Relaxed structures: Na2SnGeCl6

A uniaxial stress strained Na2SnGeCl6 along [1-100]. Positive strain is tensile. The atoms and the rest of the lattice relaxed, so that the only stress is the imposed one.

Na2SnGeCl6 (R3), relaxed in LDA (CP2K):
{"group": "R3", "cell": {"a": 7.021, "c": 17.692}, "sites": [["Cl", "9b", 0.0061, 0.2984, 0.8992], ["Cl", "9b", 0.0615, 0.6816, 0.0639], ["Ge", "3a", 0, 0, 0.3094], ["Na", "3a", 0, 0, 0.0056], ["Na", "3a", 0, 0, 0.5125], ["Sn", "3a", 0, 0, 0.8021]]}

Na2SnGeCl6 (R3), -0.5% uniaxial strain along [1-100], relaxed in r2SCAN (our DFT code) (doubtful: two programs disagree under PBEsol):
10
Lattice="-2.1005 -6.5642 3.6579 -2.1001 -6.5641 -3.6573 4.1891 -6.5604 -0.0001" pbc="T T T"
Cl -0.397 -7.812 -1.917
Cl 1.868 -11.052 -1.639
Cl -2.341 -11.057 -0.822
Na -0.005 -19.603 -0.001
Sn -0.014 -16.049 -0.005
Na 0.001 -9.94 0.003
Ge -0.007 -6.456 0.005
Cl 1.853 -7.813 0.626
Cl -1.473 -7.816 1.306
Cl 0.451 -11.059 2.448

Na2SnGeCl6 (R3), -0.5% uniaxial strain along [1-100], relaxed in PBEsol (our DFT code) (doubtful: two programs disagree under PBEsol):
10
Lattice="-2.0557 -6.2449 3.5845 -2.0558 -6.2454 -3.5854 4.1084 -6.2442 -0.0004" pbc="T T T"
Cl -0.114 -7.408 -1.967
Cl 2.045 -10.564 -1.519
Cl -2.319 -10.566 -1.033
Sn -0.006 -15.191 -0.003
Na 0.004 -9.534 0.004
Ge -0.002 -5.968 0.001
Na 0.006 -0.033 -0.004
Cl 1.757 -7.409 0.89
Cl -1.65 -7.413 1.088
Cl 0.265 -10.572 2.536

Na2SnGeCl6 (R3), -0.5% uniaxial strain along [1-100], relaxed in LDA (CP2K):
10
Lattice="-2.0138 -5.9003 3.5271 -2.0116 -5.898 -3.5218 4.0364 -5.9033 0.0007" pbc="T T T"
Cl -0.085 -7.026 -1.954
Cl 2.065 -10.01 -1.452
Cl -2.257 -10.01 -1.071
Sn 0.011 -14.198 0.006
Na 0.014 -9.072 0.007
Ge 0.008 -5.474 -0.001
Na 0.003 -0.101 -0.003
Cl 1.74 -7.028 0.911
Cl -1.651 -7.041 1.073
Cl 0.203 -10.031 2.511

Na2SnGeCl6 (R3), -1% uniaxial strain along [1-100], relaxed in r2SCAN (our DFT code) (doubtful: two programs disagree under PBEsol):
10
Lattice="-2.0942 -6.5746 3.6673 -2.0942 -6.5736 -3.6655 4.1636 -6.5661 0.0009" pbc="T T T"
Cl -0.403 -7.822 -1.913
Cl 1.854 -11.062 -1.65
Cl -2.331 -11.073 -0.829
Na -0.012 -19.625 -0.001
Sn -0.03 -16.071 -0.008
Na 0.002 -9.951 0.008
Ge -0.016 -6.467 0.01
Cl 1.844 -7.823 0.632
Cl -1.479 -7.829 1.313
Cl 0.433 -11.076 2.454

Na2SnGeCl6 (R3), -1% uniaxial strain along [1-100], relaxed in PBEsol (our DFT code) (doubtful: two programs disagree under PBEsol):
10
Lattice="-2.0468 -6.254 3.5924 -2.0468 -6.2551 -3.5942 4.0863 -6.2522 -0.0009" pbc="T T T"
Cl -0.115 -7.418 -1.964
Cl 2.035 -10.577 -1.53
Cl -2.306 -10.581 -1.039
Sn -0.013 -15.214 -0.007
Na 0.008 -9.544 0.008
Ge -0.005 -5.978 0.002
Cl 1.752 -7.419 0.894
Cl -1.652 -7.427 1.093
Cl 0.252 -10.592 2.538
Na -2.035 -6.283 3.585

Na2SnGeCl6 (R3), -1% uniaxial strain along [1-100], relaxed in LDA (CP2K):
10
Lattice="-2.0035 -5.9021 3.543 -1.9922 -5.9004 -3.5335 4.0208 -5.9106 -0.0049" pbc="T T T"
Cl -0.078 -7.026 -1.947
Cl 2.067 -10.014 -1.472
Cl -2.241 -10.005 -1.075
Sn 0.023 -14.203 0.008
Na 0.031 -9.08 0.008
Ge 0.017 -5.477 -0.005
Na 0.011 -0.097 -0.012
Cl 1.741 -7.031 0.917
Cl -1.648 -7.058 1.087
Cl 0.191 -10.051 2.512

Na2SnGeCl6 (R3), -1.5% uniaxial strain along [1-100], relaxed in r2SCAN (our DFT code) (doubtful: two programs disagree under PBEsol):
10
Lattice="-2.0878 -6.5844 3.6784 -2.0882 -6.5824 -3.6749 4.1382 -6.5713 0.0021" pbc="T T T"
Cl -0.41 -7.831 -1.907
Cl 1.84 -11.07 -1.663
Cl -2.32 -11.088 -0.835
Na -0.017 -19.645 0.001
Sn -0.045 -16.093 -0.011
Na 0.003 -9.961 0.013
Ge -0.025 -6.476 0.016
Cl 1.836 -7.831 0.638
Cl -1.484 -7.843 1.321
Cl 0.414 -11.094 2.459

Na2SnGeCl6 (R3), -1.5% uniaxial strain along [1-100], relaxed in PBEsol (our DFT code) (doubtful: two programs disagree under PBEsol):
10
Lattice="-2.0382 -6.2638 3.6003 -2.038 -6.2654 -3.6028 4.0641 -6.2607 -0.0015" pbc="T T T"
Cl -0.116 -7.428 -1.962
Cl 2.024 -10.59 -1.541
Cl -2.292 -10.596 -1.046
Sn -0.021 -15.24 -0.01
Na 0.011 -9.556 0.011
Ge -0.009 -5.988 0.004
Cl 1.746 -7.429 0.898
Cl -1.654 -7.442 1.099
Cl 0.238 -10.613 2.539
Na -2.02 -6.29 3.589

Na2SnGeCl6 (R3), -1.5% uniaxial strain along [1-100], other dimensions held, relaxed in r2SCAN (our DFT code) (doubtful: two programs disagree under PBEsol):
10
Lattice="-2.0754 -6.5543 3.6494 -2.0754 -6.5543 -3.6494 4.1508 -6.5543 0" pbc="T T T"
Cl -0.38 -7.803 -1.916
Cl 1.878 -11.036 -1.632
Cl -2.306 -11.038 -0.852
Na 0.015 -19.57 -0.004
Sn -0.01 -16.021 -0.01
Na 0.016 -9.928 0.007
Ge -0.007 -6.446 0.01
Cl 1.848 -7.805 0.645
Cl -1.477 -7.815 1.303
Cl 0.424 -11.053 2.449

Na2SnGeCl6 (R3), -1.5% uniaxial strain along [1-100], other dimensions held, relaxed in PBEsol (our DFT code) (doubtful: two programs disagree under PBEsol):
10
Lattice="-2.0341 -6.2367 3.5767 -2.0341 -6.2367 -3.5767 4.0681 -6.2367 0" pbc="T T T"
Cl -0.101 -7.399 -1.964
Cl 2.043 -10.552 -1.51
Cl -2.286 -10.555 -1.051
Sn -0.007 -15.163 -0.004
Na 0.012 -9.517 0.01
Ge -0.002 -5.946 0.003
Cl 1.75 -7.4 0.905
Cl -1.656 -7.412 1.087
Cl 0.235 -10.572 2.532
Na -2.021 -6.267 3.569

Na2SnGeCl6 (R3), -1.5% uniaxial strain along [1-100], other dimensions held, relaxed in LDA (CP2K):
10
Lattice="-1.9961 -5.8983 3.51 -1.9961 -5.8983 -3.51 3.9922 -5.8983 0" pbc="T T T"
Cl -0.092 -7.034 -1.954
Cl 2.046 -10.01 -1.44
Cl -2.228 -10.014 -1.088
Sn -0.001 -14.177 0.001
Na 0.012 -9.057 0.01
Ge 0.003 -5.458 -0.003
Na 0.012 -0.087 -0.009
Cl 1.735 -7.033 0.91
Cl -1.657 -7.053 1.078
Cl 0.171 -10.036 2.496
